Relaxed surfaces of Th3SnO7 (P4/nmm)

Miller indices refer to the conventional cell with roughly a = 3.9 Å, c = 21.6 Å. A slab's termination, or an adsorbate's site, needn't be the most stable one. Unless it was free, the lattice is the bulk crystal's, which may come from another functional.

A (001) slab (14 O, 2 Sn and 6 Th atoms), relaxed in r2SCAN:
22
Lattice="3.9513 0 0 0 3.9513 0 0 0 34.6322" pbc="T T F"
Sn 0 1.976 7.802
O 0 0 8.902
O 1.976 1.976 8.902
Th 1.976 0 10.303
O 0 0 11.706
O 1.976 1.976 11.706
Th 0 1.976 13.109
O 0 0 14.511
O 1.976 1.976 14.511
Th 1.976 0 15.914
O 0 0 17.316
O 1.976 1.976 17.316
Th 0 1.976 18.719
O 0 0 20.121
O 1.976 1.976 20.121
Th 1.976 0 21.523
O 0 0 22.926
O 1.976 1.976 22.926
Th 0 1.976 24.329
O 0 0 25.73
O 1.976 1.976 25.73
Sn 1.976 0 26.83
